Relaxed structures: P63/mmc Ti(0001) on P4/nmm NaMgAs(001)

15 cells of Ti(0001) on 6 of NaMgAs(001), with [11-20] along [100]; the film is strained by +3.2% and −0.7% in the plane and −1.0% along its normal. The learned potential PET-MAD placed the film on the substrate, for up to three pairs of terminations. DFT then relaxed up to 6 Å on each side of the interface, with the rest of the substrate held and the rest of the film rigid, and the same atoms of each slab alone.

The interface (As36Mg36Na36Ti75), relaxed in r2SCAN+rVV10:
183
Lattice="-8.7307 0 0 -4.3654 -13.0961 0 0 0 43.2" pbc="T T F"
Na -8.737 -10.91 6.513
Na -4.372 -10.91 6.513
Na -8.737 -6.544 6.513
Na -4.372 -6.544 6.513
Na -8.737 -2.179 6.513
Na -4.372 -2.179 6.513
As -10.924 -13.093 7.433
As -6.559 -13.093 7.433
As -10.924 -8.728 7.433
As -6.559 -8.728 7.433
As -6.559 -4.362 7.433
As -2.193 -4.362 7.433
Mg -10.923 -10.912 8.992
Mg -6.558 -10.912 8.992
Mg -8.743 -8.732 8.991
Mg -4.378 -8.732 8.991
Mg -6.558 -6.547 8.992
Mg -2.192 -6.547 8.992
Mg -8.743 -4.366 8.991
Mg -4.378 -4.366 8.991
Mg -6.558 -2.181 8.992
Mg -2.192 -2.181 8.992
Mg -4.378 -0.001 8.991
Mg -0.012 -0.001 8.991
As -8.738 -10.911 10.521
As -4.373 -10.911 10.521
As -8.738 -6.546 10.521
As -4.373 -6.546 10.521
As -8.738 -2.18 10.521
As -4.373 -2.18 10.521
Na -10.913 -8.731 11.535
Na -6.548 -8.731 11.535
Na -6.548 -4.365 11.535
Na -2.183 -4.365 11.535
Na -6.548 0 11.535
Na -2.183 0 11.535
Na -8.731 -10.913 13.444
Na -4.365 -10.913 13.444
Na -8.731 -6.548 13.444
Na -4.365 -6.548 13.444
Na -8.731 -2.183 13.444
Na -4.365 -2.183 13.444
As -10.913 -8.731 14.489
As -6.548 -8.731 14.489
As -6.548 -4.365 14.489
As -2.183 -4.365 14.489
As -6.548 0 14.489
As -2.183 0 14.489
Mg -10.913 -10.913 16.032
Mg -6.548 -10.913 16.032
Mg -8.731 -8.731 16.032
Mg -4.365 -8.731 16.032
Mg -6.548 -6.548 16.032
Mg -2.183 -6.548 16.032
Mg -8.731 -4.365 16.032
Mg -4.365 -4.365 16.032
Mg -6.548 -2.183 16.032
Mg -2.183 -2.183 16.032
Mg -4.365 0 16.032
Mg 0 0 16.032
As -8.731 -10.913 17.574
As -4.365 -10.913 17.574
As -8.731 -6.548 17.574
As -4.365 -6.548 17.574
As -8.731 -2.183 17.574
As -4.365 -2.183 17.574
Na -10.913 -8.731 18.619
Na -6.548 -8.731 18.619
Na -6.548 -4.365 18.619
Na -2.183 -4.365 18.619
Na -6.548 0 18.619
Na -2.183 0 18.619
Na -8.731 -10.913 20.528
Na -4.365 -10.913 20.528
Na -8.731 -6.548 20.528
Na -4.365 -6.548 20.528
Na -8.731 -2.183 20.528
Na -4.365 -2.183 20.528
As -10.909 -13.089 21.579
As -6.546 -13.092 21.62
As -6.546 -8.753 21.599
As -10.91 -8.726 21.577
As -6.547 -4.372 21.561
As -2.181 -4.348 21.585
Mg -13.067 -13.091 23.145
Mg -10.909 -10.899 23.136
Mg -8.741 -8.724 23.136
Mg -4.35 -8.723 23.132
Mg -6.546 -6.56 23.119
Mg -2.181 -6.53 23.119
Mg -8.713 -4.375 23.117
Mg -4.381 -4.374 23.116
Mg -6.545 -2.191 23.12
Mg -2.182 -2.177 23.122
Mg -8.754 -13.091 23.152
Mg -6.547 -10.921 23.158
As -8.729 -6.542 24.732
As -4.365 -6.539 24.727
As -8.7 -2.192 24.73
As -4.393 -2.19 24.735
As -8.746 -10.909 24.763
As -4.342 -10.908 24.755
Na -2.186 -4.182 25.427
Na -6.545 -8.828 25.474
Na -10.918 -8.539 25.504
Na -6.551 -4.546 25.522
Na -2.166 -0.036 25.485
Na -10.918 -13.073 25.573
Ti -8.233 -2.616 27.594
Ti -4.905 -2.629 27.611
Ti -9.317 -10.556 27.7
Ti -3.819 -10.565 27.671
Ti -8.196 -7.935 27.943
Ti -9.328 -5.292 27.912
Ti -3.8 -5.313 27.902
Ti -4.951 -7.958 27.965
Ti -3.74 -0.173 28.091
Ti -0.66 -0.168 28.117
Ti -6.559 -10.708 28.175
Ti -2.202 -2.753 28.246
Ti -10.939 -8.293 28.335
Ti -6.562 -5.563 28.314
Ti -6.565 -0.495 28.384
Ti -10.932 -11.464 30.064
Ti -6.574 -8.824 30.14
Ti -2.196 -6.226 30.091
Ti -6.566 -3.576 30.115
Ti -8.133 -11.651 30.232
Ti -5 -11.643 30.243
Ti -9.363 -3.815 30.227
Ti -3.77 -3.826 30.224
Ti -9.354 -9.101 30.261
Ti -3.778 -9.104 30.262
Ti -8.153 -6.443 30.264
Ti -4.973 -6.442 30.269
Ti -8.144 -1.239 30.306
Ti -4.98 -1.24 30.303
Ti -2.204 -0.99 30.269
Ti -9.474 -10.688 32.512
Ti -6.564 -10.688 32.512
Ti -3.653 -10.688 32.512
Ti -10.929 -8.069 32.512
Ti -8.019 -8.069 32.512
Ti -5.108 -8.069 32.512
Ti -9.474 -5.45 32.512
Ti -6.564 -5.45 32.512
Ti -3.653 -5.45 32.512
Ti -8.019 -2.831 32.512
Ti -5.109 -2.831 32.512
Ti -2.198 -2.831 32.512
Ti -6.564 -0.211 32.512
Ti -3.653 -0.211 32.512
Ti -0.743 -0.211 32.512
Ti -10.935 -11.665 34.848
Ti -8.024 -11.665 34.848
Ti -5.114 -11.665 34.848
Ti -9.479 -9.046 34.848
Ti -6.569 -9.046 34.848
Ti -3.659 -9.046 34.848
Ti -8.024 -6.426 34.848
Ti -5.114 -6.426 34.848
Ti -2.204 -6.426 34.848
Ti -9.48 -3.807 34.848
Ti -6.569 -3.807 34.848
Ti -3.659 -3.807 34.848
Ti -8.024 -1.188 34.848
Ti -5.114 -1.188 34.848
Ti -2.204 -1.188 34.848
Ti -9.48 -10.73 36.999
Ti -6.57 -10.73 36.999
Ti -3.66 -10.73 36.999
Ti -10.935 -8.111 36.999
Ti -8.025 -8.111 36.999
Ti -5.115 -8.111 36.999
Ti -9.48 -5.491 36.999
Ti -6.57 -5.491 36.999
Ti -3.66 -5.491 36.999
Ti -8.025 -2.872 36.999
Ti -5.115 -2.872 36.999
Ti -2.205 -2.872 36.999
Ti -6.57 -0.253 36.999
Ti -3.66 -0.253 36.999
Ti -0.75 -0.253 36.999

The strained slab of P63/mmc Ti(0001) alone (Ti75), relaxed in r2SCAN+rVV10:
75
Lattice="-8.7307 0 0 -4.3654 -13.0961 0 0 0 22.4" pbc="T T F"
Ti -9.48 -10.758 6.741
Ti -6.568 -10.757 6.743
Ti -3.659 -10.758 6.738
Ti -10.932 -8.139 6.742
Ti -8.024 -8.141 6.738
Ti -5.112 -8.136 6.744
Ti -9.479 -5.518 6.742
Ti -6.566 -5.52 6.743
Ti -3.659 -5.521 6.738
Ti -8.024 -2.903 6.738
Ti -5.114 -2.898 6.744
Ti -2.201 -2.9 6.742
Ti -6.567 -0.281 6.742
Ti -3.657 -0.283 6.737
Ti -0.747 -0.279 6.743
Ti -10.938 -11.691 8.873
Ti -8.025 -11.695 8.871
Ti -5.113 -11.69 8.874
Ti -9.478 -9.074 8.874
Ti -6.571 -9.071 8.873
Ti -3.659 -9.075 8.872
Ti -8.026 -6.456 8.871
Ti -5.113 -6.452 8.875
Ti -2.205 -6.454 8.873
Ti -9.479 -3.834 8.874
Ti -6.571 -3.833 8.873
Ti -3.659 -3.837 8.871
Ti -8.024 -1.219 8.871
Ti -5.112 -1.213 8.874
Ti -2.206 -1.214 8.872
Ti -9.476 -10.721 11.202
Ti -6.566 -10.721 11.202
Ti -3.656 -10.721 11.202
Ti -10.932 -8.101 11.202
Ti -8.021 -8.101 11.202
Ti -5.111 -8.101 11.202
Ti -9.476 -5.482 11.202
Ti -6.566 -5.482 11.202
Ti -3.656 -5.482 11.202
Ti -8.021 -2.863 11.202
Ti -5.111 -2.863 11.202
Ti -2.201 -2.863 11.202
Ti -6.566 -0.244 11.202
Ti -3.656 -0.244 11.202
Ti -0.746 -0.244 11.202
Ti -10.937 -11.697 13.537
Ti -8.027 -11.697 13.537
Ti -5.117 -11.697 13.537
Ti -9.482 -9.078 13.537
Ti -6.572 -9.078 13.537
Ti -3.662 -9.078 13.537
Ti -8.027 -6.459 13.537
Ti -5.117 -6.459 13.537
Ti -2.207 -6.459 13.537
Ti -9.482 -3.84 13.537
Ti -6.572 -3.84 13.537
Ti -3.662 -3.84 13.537
Ti -8.027 -1.22 13.537
Ti -5.117 -1.22 13.537
Ti -2.207 -1.22 13.537
Ti -9.483 -10.762 15.689
Ti -6.573 -10.762 15.689
Ti -3.662 -10.762 15.689
Ti -10.938 -8.143 15.689
Ti -8.028 -8.143 15.689
Ti -5.117 -8.143 15.689
Ti -9.483 -5.524 15.689
Ti -6.573 -5.524 15.689
Ti -3.662 -5.524 15.689
Ti -8.028 -2.904 15.689
Ti -5.117 -2.904 15.689
Ti -2.207 -2.904 15.689
Ti -6.573 -0.285 15.689
Ti -3.662 -0.285 15.689
Ti -0.752 -0.285 15.689
